Relaxed structures: F-43m SiC(110) on Fd-3m La2Hf2O7(110)

6 cells of SiC(110) on 1 of La2Hf2O7(110), with [1-1-1] along [1-10]; the film is strained by +0.8% and +0.8% in the plane and −0.1% along its normal. The learned potential PET-MAD placed the film on the substrate, for up to three pairs of terminations. DFT then relaxed up to 6 Å on each side of the interface, with the rest of the substrate held and the rest of the film rigid, and the same atoms of each slab alone.

The interface (72 C, 20 Hf, 20 La, 70 O and 72 Si atoms), relaxed in r2SCAN+rVV10:
254
Lattice="7.5917 0 0 0 10.7363 0 0 0 51.2" pbc="T T F"
O 1.687 8.109 6.634
O 5.905 8.106 6.639
La 3.79 9.571 6.844
Hf 7.59 9.229 6.978
O 1.476 0.012 7.195
O 6.118 0.011 7.193
O 3.797 0.723 8.472
La 1.924 6.697 8.606
La 5.668 6.697 8.604
O 0 2.124 8.726
O 3.796 5.185 8.715
O 0.001 5.505 8.743
O 3.793 8.301 8.661
Hf 1.805 1.203 8.796
Hf 5.788 1.2 8.796
O 0.002 8.545 8.79
O 2.256 2.701 10.161
O 5.335 2.703 10.158
O 1.581 10.7 10.297
O 6.01 10.699 10.3
La 7.59 4.045 10.461
Hf 3.795 4.097 10.486
Hf 0 9.323 10.688
La 3.795 9.255 10.702
O 2.236 5.364 10.983
O 5.355 5.362 10.985
O 1.579 8.074 10.974
O 6.014 8.072 10.971
O 3.796 0 12.507
La 1.898 1.342 12.507
La 5.694 1.342 12.507
O 0 2.684 12.507
O 3.796 3.165 12.507
O 0 5.849 12.507
Hf 1.898 6.71 12.507
Hf 5.694 6.71 12.507
O 3.796 7.572 12.507
O 0 10.256 12.507
O 2.238 5.368 14.065
O 5.354 5.368 14.065
O 1.558 8.052 14.065
O 6.034 8.052 14.065
La 0 4.026 14.405
Hf 3.796 4.026 14.405
Hf 0 9.394 14.405
La 3.796 9.394 14.405
O 1.558 0 14.745
O 6.034 0 14.745
O 2.238 2.684 14.745
O 5.354 2.684 14.745
O 3.796 0.481 16.303
Hf 1.898 1.342 16.303
Hf 5.694 1.342 16.303
O 0 2.203 16.303
O 3.796 4.887 16.303
O 0 5.368 16.303
La 1.898 6.71 16.303
La 5.694 6.71 16.303
O 3.796 8.052 16.303
O 0 8.533 16.303
O 1.558 0 17.861
O 6.034 0 17.861
O 2.238 2.684 17.861
O 5.354 2.684 17.861
La 0 4.026 18.201
Hf 3.796 4.026 18.201
Hf 0 9.394 18.201
La 3.796 9.394 18.201
O 2.238 5.368 18.54
O 5.354 5.368 18.54
O 1.558 8.052 18.54
O 6.034 8.052 18.54
La 5.665 1.392 20.046
La 1.928 1.393 20.11
O 7.587 2.7 20.117
O 3.767 3.2 20.126
O 0.007 5.843 20.083
Hf 1.887 6.683 20.082
Hf 5.71 6.675 20.087
O 3.79 7.545 20.091
O 0.046 10.256 20.112
O 3.799 10.695 20.143
O 6.072 8.134 21.504
O 5.29 5.364 21.572
O 2.205 5.408 21.707
O 1.584 8.052 21.663
La 3.884 9.124 21.926
Hf 0.019 9.33 21.955
Hf 3.78 4.138 22.129
La 7.529 4.134 22.077
O 1.618 0.003 22.343
O 5.99 0.02 22.251
O 5.398 2.778 22.298
O 2.221 2.72 22.371
Hf 5.825 1.357 23.659
Hf 1.813 1.303 23.776
O 7.45 5.538 23.832
O 0.025 2.215 23.918
O 0.009 8.461 23.883
O 3.775 5.111 23.972
La 1.832 6.665 23.954
O 3.824 8.237 24.096
O 3.846 1.174 24.2
La 5.588 6.486 24.686
O 6.241 10.683 25.055
O 1.582 10.519 25.232
Hf 7.536 9.302 25.686
La 3.972 10.081 25.677
O 0.297 7.166 26.258
O 5.622 8.59 26.409
Si 7.435 6.302 27.63
C 3.026 2.711 27.748
C 0.517 4.572 27.719
C 5.577 6.246 27.703
C 3.084 8.179 27.732
C 5.517 0.925 27.782
Si 4.948 7.94 27.794
C 0.462 9.921 27.856
Si 4.773 2.541 28.02
Si 2.25 4.327 27.955
Si 7.283 0.792 28.058
Si 2.21 9.665 28.147
Si 2.372 1.828 29.245
Si 7.452 3.659 29.187
C 3.047 5.422 29.227
Si 4.943 5.404 29.182
C 0.496 7.203 29.227
Si 2.382 7.193 29.197
C 3.017 0.063 29.314
C 0.489 1.867 29.284
C 5.566 3.623 29.266
Si 7.402 8.937 29.322
C 5.541 8.956 29.296
Si 4.905 10.722 29.289
C 5.538 0.913 30.831
C 3.009 2.719 30.81
Si 4.91 2.709 30.832
C 0.482 4.508 30.795
Si 2.378 4.514 30.809
C 5.549 6.28 30.793
Si 7.448 6.296 30.779
C 3.007 8.068 30.809
Si 4.903 8.057 30.823
C 0.476 9.871 30.846
Si 7.432 0.922 30.856
Si 2.368 9.846 30.877
Si 7.446 3.624 32.337
C 3.021 5.4 32.346
Si 4.92 5.403 32.334
C 0.483 7.184 32.344
Si 2.377 7.181 32.346
C 3.02 0.04 32.364
Si 4.915 0.02 32.363
C 0.49 1.833 32.358
Si 2.384 1.829 32.35
C 5.55 3.612 32.351
C 5.54 8.972 32.357
Si 7.434 8.964 32.368
C 5.547 0.924 33.889
Si 7.442 0.921 33.889
C 3.016 2.714 33.889
Si 4.912 2.711 33.889
C 0.485 4.503 33.889
Si 2.381 4.5 33.889
C 5.547 6.292 33.889
Si 7.442 6.289 33.889
C 3.016 8.082 33.889
Si 4.912 8.079 33.889
C 0.485 9.871 33.889
Si 2.381 9.868 33.889
C 3.016 0.03 35.425
Si 4.912 0.027 35.425
C 0.485 1.819 35.425
Si 2.381 1.816 35.425
C 5.547 3.608 35.425
Si 7.442 3.605 35.425
C 3.016 5.398 35.425
Si 4.912 5.395 35.425
C 0.485 7.187 35.425
Si 2.381 7.184 35.425
C 5.547 8.976 35.425
Si 7.442 8.973 35.425
C 5.547 0.924 36.962
Si 7.442 0.921 36.962
C 3.016 2.714 36.962
Si 4.912 2.711 36.962
C 0.485 4.503 36.962
Si 2.381 4.5 36.962
C 5.547 6.292 36.962
Si 7.442 6.289 36.962
C 3.016 8.082 36.962
Si 4.912 8.079 36.962
C 0.485 9.871 36.962
Si 2.381 9.868 36.962
C 3.016 0.03 38.498
Si 4.912 0.027 38.498
C 0.485 1.819 38.498
Si 2.381 1.816 38.498
C 5.547 3.608 38.498
Si 7.442 3.605 38.498
C 3.016 5.398 38.498
Si 4.912 5.395 38.498
C 0.485 7.187 38.498
Si 2.381 7.184 38.498
C 5.547 8.976 38.498
Si 7.442 8.973 38.498
C 5.549 0.928 40.03
Si 7.444 0.924 40.033
C 3.018 2.717 40.03
Si 4.913 2.713 40.033
C 0.487 4.507 40.03
Si 2.383 4.502 40.033
C 5.549 6.296 40.03
Si 7.444 6.292 40.033
C 3.018 8.085 40.03
Si 4.913 8.081 40.033
C 0.487 9.875 40.03
Si 2.383 9.87 40.033
Si 4.91 0.025 41.544
Si 2.379 1.814 41.544
Si 7.441 3.604 41.544
Si 4.91 5.393 41.544
Si 2.379 7.182 41.544
Si 7.441 8.972 41.544
C 3.014 0.027 41.569
C 0.483 1.816 41.569
C 5.544 3.606 41.569
C 3.014 5.395 41.569
C 0.483 7.184 41.569
C 5.544 8.974 41.569
Si 7.441 0.924 43.146
C 5.561 0.95 43.115
C 3.031 2.74 43.115
Si 4.91 2.714 43.146
C 0.5 4.529 43.115
Si 2.38 4.503 43.146
C 5.561 6.319 43.115
Si 7.441 6.292 43.146
C 3.031 8.108 43.115
Si 4.91 8.082 43.146
C 0.5 9.897 43.115
Si 2.38 9.871 43.146
Si 2.249 1.636 44.375
Si 7.31 3.426 44.375
Si 4.779 5.215 44.375
Si 2.249 7.005 44.375
Si 7.31 8.794 44.375
Si 4.779 10.583 44.375
C 3.043 0.074 44.601
C 0.512 1.863 44.601
C 5.573 3.652 44.601
C 3.043 5.442 44.601
C 0.512 7.231 44.601
C 5.573 9.021 44.601

The strained slab of F-43m SiC(110) alone (72 C and 72 Si atoms), relaxed in r2SCAN+rVV10:
144
Lattice="7.5917 0 0 0 10.7363 0 0 0 30.24" pbc="T T F"
C 5.575 0.956 6.697
C 3.045 2.746 6.697
C 0.514 4.535 6.697
C 5.575 6.324 6.697
C 3.044 8.114 6.697
C 0.513 9.903 6.697
Si 7.326 0.749 6.917
Si 4.796 2.538 6.917
Si 2.265 4.328 6.917
Si 7.326 6.117 6.917
Si 4.795 7.906 6.917
Si 2.265 9.696 6.917
C 3.035 0.05 8.192
Si 4.916 0.026 8.154
C 0.505 1.839 8.192
Si 2.386 1.815 8.154
C 5.566 3.629 8.192
Si 7.447 3.604 8.154
C 3.036 5.418 8.192
Si 4.917 5.394 8.154
C 0.505 7.208 8.192
Si 2.386 7.183 8.154
C 5.566 8.997 8.191
Si 7.447 8.973 8.154
C 5.544 0.912 9.743
C 3.013 2.701 9.743
C 0.482 4.491 9.743
C 5.544 6.28 9.743
C 3.013 8.069 9.744
C 0.483 9.859 9.743
Si 7.441 0.91 9.758
Si 4.91 2.7 9.758
Si 2.379 4.489 9.758
Si 7.441 6.279 9.757
Si 4.91 8.068 9.757
Si 2.38 9.857 9.758
C 3.021 0.027 11.281
Si 4.917 0.025 11.277
C 0.491 1.817 11.281
Si 2.386 1.814 11.277
C 5.551 3.606 11.281
Si 7.447 3.603 11.277
C 3.021 5.396 11.281
Si 4.917 5.393 11.277
C 0.49 7.185 11.281
Si 2.386 7.182 11.277
C 5.551 8.974 11.281
Si 7.447 8.972 11.277
C 5.549 0.919 12.817
Si 7.445 0.916 12.817
C 3.019 2.708 12.817
Si 4.915 2.705 12.817
C 0.488 4.498 12.817
Si 2.384 4.495 12.817
C 5.549 6.287 12.817
Si 7.445 6.284 12.817
C 3.019 8.076 12.817
Si 4.915 8.074 12.817
C 0.488 9.866 12.817
Si 2.384 9.863 12.817
C 3.019 0.024 14.354
Si 4.915 0.021 14.354
C 0.488 1.814 14.354
Si 2.384 1.811 14.354
C 5.549 3.603 14.354
Si 7.445 3.6 14.354
C 3.019 5.392 14.354
Si 4.915 5.389 14.354
C 0.488 7.182 14.354
Si 2.384 7.179 14.354
C 5.549 8.971 14.354
Si 7.445 8.968 14.354
C 5.549 0.919 15.89
Si 7.445 0.916 15.89
C 3.019 2.708 15.89
Si 4.915 2.705 15.89
C 0.488 4.498 15.89
Si 2.384 4.495 15.89
C 5.549 6.287 15.89
Si 7.445 6.284 15.89
C 3.019 8.076 15.89
Si 4.915 8.074 15.89
C 0.488 9.866 15.89
Si 2.384 9.863 15.89
C 3.019 0.024 17.427
Si 4.915 0.021 17.427
C 0.488 1.814 17.427
Si 2.384 1.811 17.427
C 5.549 3.603 17.427
Si 7.445 3.6 17.427
C 3.019 5.392 17.427
Si 4.915 5.389 17.427
C 0.488 7.182 17.427
Si 2.384 7.179 17.427
C 5.549 8.971 17.427
Si 7.445 8.968 17.427
C 5.551 0.922 18.959
Si 7.447 0.918 18.961
C 3.021 2.712 18.959
Si 4.916 2.708 18.961
C 0.49 4.501 18.959
Si 2.385 4.497 18.961
C 5.551 6.291 18.959
Si 7.447 6.287 18.961
C 3.021 8.08 18.959
Si 4.916 8.076 18.961
C 0.49 9.869 18.959
Si 2.385 9.865 18.961
C 3.016 0.022 20.498
Si 4.913 0.02 20.473
C 0.486 1.811 20.498
Si 2.382 1.809 20.473
C 5.547 3.601 20.498
Si 7.443 3.598 20.473
C 3.016 5.39 20.498
Si 4.913 5.388 20.473
C 0.486 7.179 20.498
Si 2.382 7.177 20.473
C 5.547 8.969 20.498
Si 7.443 8.967 20.473
C 5.564 0.945 22.044
C 3.034 2.735 22.044
C 0.503 4.524 22.044
C 5.564 6.313 22.044
C 3.034 8.103 22.044
C 0.503 9.892 22.044
Si 7.444 0.919 22.075
Si 4.913 2.708 22.075
Si 2.382 4.498 22.075
Si 7.444 6.287 22.075
Si 4.913 8.076 22.075
Si 2.382 9.866 22.075
Si 2.252 1.631 23.304
Si 7.313 3.421 23.304
Si 4.782 5.21 23.304
Si 2.252 6.999 23.304
Si 7.313 8.789 23.304
Si 4.782 10.578 23.304
C 3.046 0.068 23.53
C 0.515 1.858 23.53
C 5.576 3.647 23.53
C 3.046 5.437 23.53
C 0.515 7.226 23.53
C 5.576 9.015 23.53
